Relaxed structures: P-31m BaSb2O6(10-12) on P63/mmc CuScO2(11-20)

1 cell of BaSb2O6(10-12) on 1 of CuScO2(11-20), with [1-210] along [1-100]; the film is strained by +4.8% and +4.7% in the plane and −4.1% along its normal. The learned potential PET-MAD placed the film on the substrate, for up to three pairs of terminations. DFT then relaxed up to 6 Å on each side of the interface, with the rest of the substrate held and the rest of the film rigid, and the same atoms of each slab alone.

The slab of P63/mmc CuScO2(11-20) alone (24 Cu, 48 O and 24 Sc atoms), relaxed in r2SCAN+rVV10:
96
Lattice="5.5636 0 0 0 11.3781 0 0 0 30.72" pbc="T T F"
O 1.075 1.029 6.612
O 1.072 4.646 6.621
O 4.488 6.72 6.615
O 4.487 10.335 6.622
Sc 2.779 5.684 6.731
Sc 2.78 11.372 6.731
Cu 1.067 2.837 6.752
Cu 4.499 8.527 6.755
Sc 5.561 5.685 8.045
Sc 5.562 11.375 8.044
O 3.709 1.027 8.16
Cu 3.661 2.841 8.214
O 3.707 4.657 8.166
O 1.852 6.717 8.162
Cu 1.897 8.531 8.215
O 1.853 10.347 8.166
O 0.929 1.013 9.75
Cu 0.94 2.843 9.731
Cu 4.628 8.533 9.731
Sc 2.781 0.001 9.801
O 0.928 4.675 9.753
Sc 2.781 5.688 9.801
O 4.634 6.702 9.751
O 4.635 10.365 9.751
Sc 0 0 11.345
O 3.709 1.02 11.345
Cu 3.709 2.845 11.345
O 3.709 4.669 11.345
Sc 0 5.689 11.345
O 1.855 6.709 11.345
Cu 1.855 8.534 11.345
O 1.855 10.358 11.345
Sc 2.782 0 12.951
O 0.927 1.02 12.951
Cu 0.927 2.845 12.951
O 0.927 4.669 12.951
Sc 2.782 5.689 12.951
O 4.636 6.709 12.951
Cu 4.636 8.534 12.951
O 4.636 10.358 12.951
Sc 0 0 14.557
O 3.709 1.02 14.557
Cu 3.709 2.845 14.557
O 3.709 4.669 14.557
Sc 0 5.689 14.557
O 1.855 6.709 14.557
Cu 1.855 8.534 14.557
O 1.855 10.358 14.557
Sc 2.782 0 16.163
O 0.927 1.02 16.163
Cu 0.927 2.845 16.163
O 0.927 4.669 16.163
Sc 2.782 5.689 16.163
O 4.636 6.709 16.163
Cu 4.636 8.534 16.163
O 4.636 10.358 16.163
Sc 0 0 17.77
O 3.709 1.02 17.77
Cu 3.709 2.845 17.77
O 3.709 4.669 17.77
Sc 0 5.689 17.77
O 1.855 6.709 17.77
Cu 1.855 8.534 17.77
O 1.855 10.358 17.77
Sc 2.782 0 19.394
O 0.929 1.024 19.363
Cu 0.922 2.844 19.368
O 0.929 4.665 19.363
Sc 2.782 5.689 19.394
O 4.636 6.713 19.364
Cu 4.643 8.534 19.369
O 4.636 10.354 19.364
Sc 0.001 0.001 20.92
Sc 0.001 5.689 20.92
O 3.713 1.016 20.98
Cu 3.73 2.844 21.007
O 3.713 4.673 20.98
O 1.852 6.705 20.98
Cu 1.836 8.533 21.007
O 1.852 10.362 20.98
Cu 0.856 2.844 22.481
Cu 4.71 8.533 22.48
O 0.928 1.031 22.552
O 0.928 4.658 22.552
O 4.639 6.72 22.553
O 4.639 10.347 22.552
Sc 2.783 5.689 22.688
Sc 2.783 11.376 22.688
Sc 0.001 0.002 23.985
Cu 3.877 2.844 23.981
Sc 0.001 5.688 23.985
Cu 1.69 8.533 23.981
O 3.863 1.038 24.104
O 3.864 4.65 24.104
O 1.701 6.727 24.104
O 1.7 10.339 24.103

The strained slab of P-31m BaSb2O6(10-12) alone (8 Ba, 48 O and 16 Sb atoms), relaxed in r2SCAN+rVV10:
72
Lattice="5.5636 0 0 0 11.3781 0 0 0 32" pbc="T T F"
O 1.093 5.521 7.044
O 2.922 8.478 7.02
Sb 2.365 6.73 7.637
O 0.7 10.249 7.738
Ba 2.074 3.162 8.05
O 3.681 5.556 8.246
O 3.467 11.249 8.243
Sb 2.365 9.632 8.624
O 0.243 1.45 9.108
O 1.715 7.727 9.176
Sb 5.165 10.884 9.26
O 4.056 9.234 9.693
O 3.567 2.948 10.112
Ba 5.018 6.674 10.2
O 1.293 10.25 10.195
O 0.84 3.805 10.549
Sb 5.26 2.14 10.904
O 4.586 0.279 11.03
O 3.111 5.353 11.557
Sb 2.485 3.432 11.725
O 1.366 1.787 12.01
O 4.173 2.614 12.526
O 0.823 6.963 12.453
Ba 2.497 10.48 12.489
O 3.583 7.86 12.979
Sb 2.504 6.159 13.272
O 1.883 4.229 13.444
O 0.333 9.438 13.877
Sb 5.274 7.507 14.047
O 4.196 5.806 14.343
Ba 5.279 3.191 14.83
O 3.605 11.052 14.794
O 1.391 6.702 14.867
O 0.801 0.57 15.32
Sb 5.286 10.248 15.613
O 4.664 8.318 15.785
O 3.114 2.148 16.218
Sb 2.492 0.218 16.388
O 1.414 9.895 16.684
O 0.823 3.762 17.135
Ba 2.497 7.279 17.171
O 4.173 10.79 17.208
O 3.583 4.659 17.66
Sb 2.504 2.958 17.954
O 1.883 1.028 18.126
O 0.333 6.237 18.559
Sb 5.274 4.306 18.729
O 4.196 2.605 19.024
O 1.391 3.501 19.549
O 3.605 7.851 19.476
Ba 5.279 11.368 19.512
O 0.801 8.747 20.002
Sb 5.287 7.05 20.273
O 4.662 5.123 20.447
O 3.185 10.216 20.97
Sb 2.503 8.356 21.086
O 1.374 6.686 21.43
O 0.923 0.252 21.819
Ba 2.764 3.797 21.806
O 4.202 7.546 21.889
O 3.725 1.256 22.322
Sb 2.609 10.979 22.753
O 0.517 2.768 22.859
O 1.956 9.035 22.894
Sb 5.41 0.86 23.4
O 4.09 4.938 23.762
O 4.316 10.601 23.758
Ba 0.095 7.349 23.947
O 1.511 0.234 24.285
Sb 5.415 3.776 24.386
O 4.831 2.027 24.995
O 1.093 5.018 24.995
